Relaxed structures: SrH4O2I2

In SrH4O2I2, one I atom in 6 was replaced by Se, Br or Te. All runs used one cell of 27 atoms, in which the atoms and the lattice relaxed.

SrH4O2I2 (C2/m), relaxed in SG4 (VASP):
{"group": "C2/m", "cell": {"a": 10.678, "b": 9.74, "c": 4.807, "beta": 115.83}, "sites": [["H", "8j", 0.0813, 0.3151, 0.0845], ["I", "4i", 0.2337, 0, 0.7258], ["O", "4g", 0, 0.2536, 0], ["Sr", "2a", 0, 0, 0]]}

SrH4O2I2 (C2/m), relaxed in r2SCAN+rVV10 (our DFT code):
{"group": "C2/m", "cell": {"a": 10.72, "b": 9.784, "c": 4.686, "beta": 114.54}, "sites": [["H", "8j", 0.079, 0.3124, 0.083], ["I", "4i", 0.2359, 0, 0.7238], ["O", "4g", 0, 0.2518, 0], ["Sr", "2a", 0, 0, 0]]}

SrH4O2I2 (C2/m), relaxed in HISS (our DFT code):
{"group": "C2/m", "cell": {"a": 10.831, "b": 9.905, "c": 4.827, "beta": 115.65}, "sites": [["H", "8j", 0.0786, 0.3094, 0.0815], ["I", "4i", 0.2314, 0, 0.7244], ["O", "4g", 0, 0.2507, 0], ["Sr", "2a", 0, 0, 0]]}

Se substituting for I in SrH4O2I2 (C2/m), 1 in 6, spin-polarized, relaxed in HSE06 (our DFT code):
27
Lattice="-9.1204 0 -3.8652 0 -9.6163 0 -7.3311 4.8082 4.7722" pbc="T T T"
O -9.14 -7.134 -3.753
O -9.14 -2.482 -3.753
Sr -9.093 0 -3.78
H -8.416 -6.537 -3.509
H -8.416 -3.079 -3.509
I -2.489 -4.808 -1.052
Se -8.073 0 -0.817
I -13.444 -4.808 -0.492
H -0.736 -6.56 -0.2
H -0.736 -3.056 -0.2
H -6.201 -7.952 -0.03
H -6.201 -1.664 -0.03
H -11.621 -3.055 0.216
H -11.621 3.055 0.216
O -5.53 -7.319 0.262
Sr -5.512 -4.808 0.287
O -5.53 -2.297 0.262
O -10.904 -2.483 0.53
O -10.904 2.483 0.53
H -4.798 -7.867 0.589
H -4.798 -1.749 0.589
Sr -10.886 0 0.567
H -10.232 -3.08 0.893
H -10.232 3.08 0.893
I -3.041 0 1.365
I -8.483 -4.808 1.725
I -13.938 0 1.947

Se substituting for I in SrH4O2I2 (C2/m), 1 in 6, spin-polarized, relaxed in PBEsol (our DFT code):
27
Lattice="-8.992 0 -3.8132 0 -9.3117 0 -7.2242 4.6558 4.6994" pbc="T T T"
O -9.016 -6.871 -3.689
O -9.016 -2.441 -3.689
Sr -8.943 0 -3.713
H -8.278 -6.257 -3.449
H -8.278 -3.055 -3.449
I -2.451 -4.656 -1.019
Se -7.91 0 -0.789
I -13.235 -4.656 -0.504
H -0.758 -6.29 -0.193
H -0.758 -3.022 -0.193
H -6.141 -1.518 -0.042
H -6.141 1.518 -0.042
H -11.474 -3.023 0.179
H -11.474 3.023 0.179
O -5.469 -7.131 0.251
Sr -5.455 -4.656 0.272
O -5.469 -2.181 0.251
O -10.742 -2.442 0.502
O -10.742 2.442 0.502
H -4.715 -7.678 0.584
H -4.715 -1.633 0.584
Sr -10.704 0 0.557
H -10.063 -3.055 0.877
H -10.063 3.055 0.877
I -2.997 0 1.343
I -8.379 -4.656 1.719
I -13.734 0 1.888

Se substituting for I in SrH4O2I2 (C2/m), 1 in 6, spin-polarized, relaxed in r2SCAN (our DFT code):
27
Lattice="-9.1915 0 -3.9041 0 -9.4435 0 -7.3332 4.7217 4.6904" pbc="T T T"
Sr -9.154 0 -3.807
O -9.227 -6.973 -3.749
O -9.227 -2.471 -3.749
H -8.499 -6.371 -3.518
H -8.499 -3.073 -3.518
I -2.516 -4.722 -1.065
Se -8.09 0 -0.862
I -13.516 -4.722 -0.594
H -0.756 -6.402 -0.161
H -0.756 -3.041 -0.161
H -6.235 -7.865 -0.078
H -6.235 -1.578 -0.078
H -11.656 -3.041 0.095
H -11.656 3.041 0.095
O -5.567 -7.223 0.214
Sr -5.545 -4.722 0.244
O -5.567 -2.221 0.214
O -10.933 -2.472 0.409
O -10.933 2.472 0.409
H -4.83 -7.765 0.544
H -4.83 -1.678 0.544
Sr -10.917 0 0.486
H -10.269 -3.075 0.785
H -10.269 3.075 0.785
I -3.036 0 1.345
I -8.51 -4.722 1.677
I -13.975 0 1.832

Se substituting for I in SrH4O2I2 (C2/m), 1 in 6, spin-polarized, relaxed in r2SCAN+rVV10 (our DFT code):
27
Lattice="-9.2278 0 -3.9763 0 -9.2586 0 -7.2556 4.6293 4.5275" pbc="T T T"
Sr -9.179 0 -3.874
O -9.286 -6.805 -3.778
O -9.286 -2.454 -3.778
H -8.559 -6.198 -3.553
H -8.559 -3.06 -3.553
Se -8.053 0 -0.972
I -13.485 -4.629 -0.802
H -6.208 -1.494 -0.161
H -6.208 1.494 -0.161
H -11.611 -6.244 -0.126
H -0.784 -6.244 -0.127
H -11.611 -3.015 -0.126
H -0.784 -3.014 -0.127
O -5.55 -7.113 0.138
O -5.55 -2.145 0.138
Sr -5.548 -4.629 0.163
O -10.888 -2.455 0.204
O -10.888 2.455 0.204
Sr -10.878 0 0.335
H -4.808 -7.644 0.482
H -4.808 -1.615 0.482
H -10.239 -6.197 0.601
H -10.239 -3.062 0.601
I -3.015 0 1.315
I -8.496 -4.629 1.577
I -13.933 0 1.626
I -9.776 0 3.432

Br substituting for I in SrH4O2I2 (C2/m), 1 in 6, relaxed in HSE06 (our DFT code):
27
Lattice="-8.8646 0 -3.8042 0 -9.8472 0 -7.1511 4.9236 4.7599" pbc="T T T"
O -8.838 -7.37 -3.715
O -8.838 -2.478 -3.715
Sr -8.794 0 -3.671
H -8.129 -6.762 -3.452
H -8.129 -3.085 -3.452
Br -7.768 0 -0.763
I -12.998 -4.924 -0.424
H -0.686 -6.798 -0.237
H -0.686 -3.049 -0.237
H -6.174 -8.01 -0.06
H -6.174 -1.837 -0.06
O -5.47 -7.429 0.261
Sr -5.368 -4.924 0.31
H -11.301 -3.052 0.27
O -5.47 -2.418 0.261
H -11.301 3.052 0.27
H -4.774 -8.025 0.578
O -10.59 -2.478 0.593
H -4.774 -1.823 0.578
Sr -10.537 0 0.596
O -10.59 2.478 0.593
H -9.926 -3.083 0.96
H -9.926 3.083 0.96
I -3.007 0 1.367
I -8.311 -4.924 1.798
I -13.582 0 1.952
I -9.488 0 3.734

Br substituting for I in SrH4O2I2 (C2/m), 1 in 6, relaxed in PBEsol (our DFT code):
27
Lattice="-8.7259 0 -3.7316 0 -9.6006 0 -7.0528 4.8003 4.7011" pbc="T T T"
O -8.696 -7.161 -3.667
O -8.696 -2.439 -3.667
Sr -8.641 0 -3.59
I -2.299 -4.8 -0.98
Br -7.604 0 -0.711
I -12.786 -4.8 -0.4
H -0.702 -6.579 -0.255
H -0.702 -3.022 -0.255
H -6.098 -7.879 -0.047
H -6.098 -1.722 -0.047
O -5.389 -7.269 0.27
Sr -5.313 -4.8 0.307
H -11.169 -3.026 0.286
O -5.389 -2.332 0.27
H -11.169 3.026 0.286
H -4.669 -7.864 0.591
O -10.445 -2.44 0.617
H -4.669 -1.736 0.591
Sr -10.365 0 0.608
O -10.445 2.44 0.617
H -9.773 -3.062 0.991
H -9.773 3.062 0.991
H -15.026 -1.736 1.29
I -2.973 0 1.34
H -15.026 1.736 1.29
I -8.216 -4.8 1.798
I -13.388 0 1.911

Br substituting for I in SrH4O2I2 (C2/m), 1 in 6, relaxed in r2SCAN (our DFT code):
27
Lattice="-8.8687 0 -3.808 0 -9.8069 0 -7.1204 4.9034 4.6854" pbc="T T T"
O -8.853 -7.338 -3.698
O -8.853 -2.469 -3.698
Sr -8.794 0 -3.669
H -8.145 -6.724 -3.439
H -8.145 -3.083 -3.439
Br -7.736 0 -0.78
I -12.965 -4.903 -0.47
H -0.697 -6.768 -0.223
H -0.697 -3.039 -0.223
H -6.167 -7.984 -0.086
H -6.167 -1.823 -0.086
O -5.461 -7.399 0.234
H -11.28 -3.043 0.201
O -5.461 -2.407 0.234
H -11.28 3.043 0.201
Sr -5.357 -4.903 0.285
O -10.563 -2.47 0.52
Sr -10.515 0 0.543
O -10.563 2.47 0.52
H -4.765 -7.998 0.551
H -4.765 -1.809 0.551
H -9.901 -3.08 0.888
H -9.901 3.08 0.888
I -3.011 0 1.338
I -8.306 -4.903 1.748
I -13.566 0 1.868
I -9.441 0 3.662

Br substituting for I in SrH4O2I2 (C2/m), 1 in 6, relaxed in SG4 (VASP):
27
Lattice="-8.7309 0 -3.7513 0 -9.6727 0 -7.0659 4.8364 4.7468" pbc="T T T"
O -8.702 -7.214 -3.684
O -8.702 -2.459 -3.684
Sr -8.65 0 -3.613
H -7.98 -6.594 -3.419
H -7.98 -3.078 -3.419
Br -7.623 0 -0.721
I -12.802 -4.836 -0.395
H -0.697 -6.633 -0.259
H -0.697 -3.039 -0.259
H -6.103 -7.927 -0.047
H -6.103 -1.745 -0.047
O -5.395 -7.325 0.275
Sr -5.313 -4.836 0.316
H -11.177 -3.043 0.304
O -5.395 -2.348 0.275
H -11.177 3.043 0.304
H -4.68 -7.918 0.601
O -10.456 -2.46 0.638
H -4.68 -1.754 0.601
Sr -10.382 0 0.624
O -10.456 2.46 0.638
H -9.783 -3.077 1.013
H -9.783 3.077 1.013
I -2.979 0 1.363
I -8.222 -4.836 1.823
I -13.406 0 1.956
I -9.366 0 3.749

Br substituting for I in SrH4O2I2 (C2/m), 1 in 6, relaxed in HISS (our DFT code):
27
Lattice="-8.867 0 -3.7939 0 -9.8412 0 -7.1539 4.9206 4.7492" pbc="T T T"
O -8.841 -7.368 -3.704
O -8.841 -2.474 -3.704
Sr -8.792 0 -3.658
H -8.134 -6.766 -3.444
H -8.134 -3.075 -3.444
Br -7.775 0 -0.756
I -13.009 -4.921 -0.422
H -0.688 -6.807 -0.232
H -0.688 -3.034 -0.232
H -6.176 -7.997 -0.055
H -6.176 -1.844 -0.055
O -5.472 -7.422 0.262
Sr -5.373 -4.921 0.308
H -11.306 -3.037 0.27
O -5.472 -2.42 0.262
H -11.306 3.037 0.27
H -4.775 -8.007 0.575
O -10.594 -2.475 0.592
H -4.775 -1.834 0.575
Sr -10.537 0 0.597
O -10.594 2.475 0.592
H -9.931 -3.074 0.953
H -9.931 3.074 0.953
I -2.996 0 1.363
I -8.307 -4.921 1.797
I -13.577 0 1.942
I -9.501 0 3.731

Te substituting for I in SrH4O2I2 (C2/m), 1 in 6, spin-polarized, relaxed in HSE06 (our DFT code):
27
Lattice="-9.2413 0 -3.9754 0 -9.6131 0 -7.3727 4.8066 4.7798" pbc="T T T"
I -6.77 -4.807 -2.823
Te -8.086 0 -0.882
I -13.608 -4.807 -0.624
H -6.122 -7.95 0.001
H -6.122 -1.663 0.001
H -11.808 -3.071 0.2
H -11.808 3.071 0.2
O -5.473 -7.298 0.303
Sr -5.552 -4.807 0.263
O -5.473 -2.315 0.303
O -11.111 -2.487 0.536
Sr -11.118 0 0.547
O -11.111 2.487 0.536
H -4.733 -7.827 0.644
H -4.733 -1.787 0.644
H -10.412 -3.073 0.864
H -10.412 3.073 0.864
H -15.93 -1.733 1.085
H -15.93 1.733 1.085
I -3.02 0 1.405
I -8.58 -4.807 1.621
I -9.921 0 3.653
H -8.105 -1.734 4.444
H -8.105 1.734 4.444
Sr -7.398 -4.807 4.738
O -7.395 -2.318 4.751
O -7.395 2.318 4.751

Te substituting for I in SrH4O2I2 (C2/m), 1 in 6, spin-polarized, relaxed in PBEsol (our DFT code):
27
Lattice="-9.1153 0 -3.8945 0 -9.3358 0 -7.2831 4.6679 4.7089" pbc="T T T"
H -8.419 -6.291 -3.593
H -8.419 -3.045 -3.593
I -6.69 -4.668 -2.779
Te -7.966 0 -0.839
I -13.416 -4.668 -0.578
H -0.753 -6.291 -0.313
H -0.753 -3.045 -0.313
O -0.025 -6.888 -0.011
O -0.025 -2.448 -0.011
H -6.075 -1.542 -0.006
H -6.075 1.542 -0.006
H -11.671 -3.042 0.193
H -11.671 3.042 0.193
O -5.412 -7.125 0.295
Sr -5.483 -4.668 0.267
O -5.412 -2.211 0.295
O -10.958 -2.447 0.53
O -10.958 2.447 0.53
H -4.656 -7.667 0.635
H -4.656 -1.668 0.635
Sr -10.966 0 0.56
H -10.243 -3.046 0.856
H -10.243 3.046 0.856
I -2.987 0 1.374
I -8.481 -4.668 1.588
I -9.782 0 3.63
Sr -7.303 -4.668 4.67

Te substituting for I in SrH4O2I2 (C2/m), 1 in 6, spin-polarized, relaxed in r2SCAN (our DFT code):
27
Lattice="-9.2993 0 -4.0001 0 -9.4954 0 -7.3683 4.7477 4.6921" pbc="T T T"
I -6.815 -4.748 -2.852
Te -8.096 0 -0.918
I -13.659 -4.748 -0.717
H -6.133 -7.896 -0.032
H -6.133 -1.599 -0.032
H -11.845 -3.059 0.112
H -11.845 3.059 0.112
Sr -5.59 -4.748 0.219
O -5.491 -7.229 0.264
O -5.491 -2.267 0.264
O -11.145 -2.477 0.452
Sr -11.142 0 0.475
O -11.145 2.477 0.452
H -4.741 -7.746 0.607
H -4.741 -1.749 0.607
H -10.452 -3.068 0.79
H -10.452 3.068 0.79
H -15.984 -1.68 0.968
H -15.984 1.68 0.968
I -3.017 0 1.377
I -8.611 -4.748 1.564
I -9.939 0 3.568
H -8.113 -1.687 4.367
H -8.113 1.687 4.367
Sr -7.384 -4.748 4.657
O -7.396 -2.27 4.667
O -7.396 2.27 4.667

Te substituting for I in SrH4O2I2 (C2/m), 1 in 6, spin-polarized, relaxed in HISS (our DFT code):
27
Lattice="-9.2291 0 -3.9712 0 -9.6408 0 -7.357 4.8204 4.7611" pbc="T T T"
I -6.762 -4.82 -2.819
Te -8.073 0 -0.887
I -13.591 -4.82 -0.634
H -6.103 -7.954 0.002
H -6.103 -1.687 0.002
H -11.793 -3.059 0.193
H -11.793 3.059 0.193
O -5.456 -7.307 0.302
Sr -5.546 -4.82 0.257
O -5.456 -2.334 0.302
O -11.096 -2.484 0.526
Sr -11.1 0 0.538
O -11.096 2.484 0.526
H -4.717 -7.825 0.642
H -4.717 -1.816 0.642
H -10.401 -3.063 0.856
H -10.401 3.063 0.856
H -15.905 -1.758 1.065
H -15.905 1.758 1.065
I -3.013 0 1.4
I -8.564 -4.82 1.61
I -9.905 0 3.634
H -8.09 -1.76 4.421
H -8.09 1.76 4.421
Sr -7.383 -4.82 4.718
O -7.381 -2.336 4.727
O -7.381 2.336 4.727
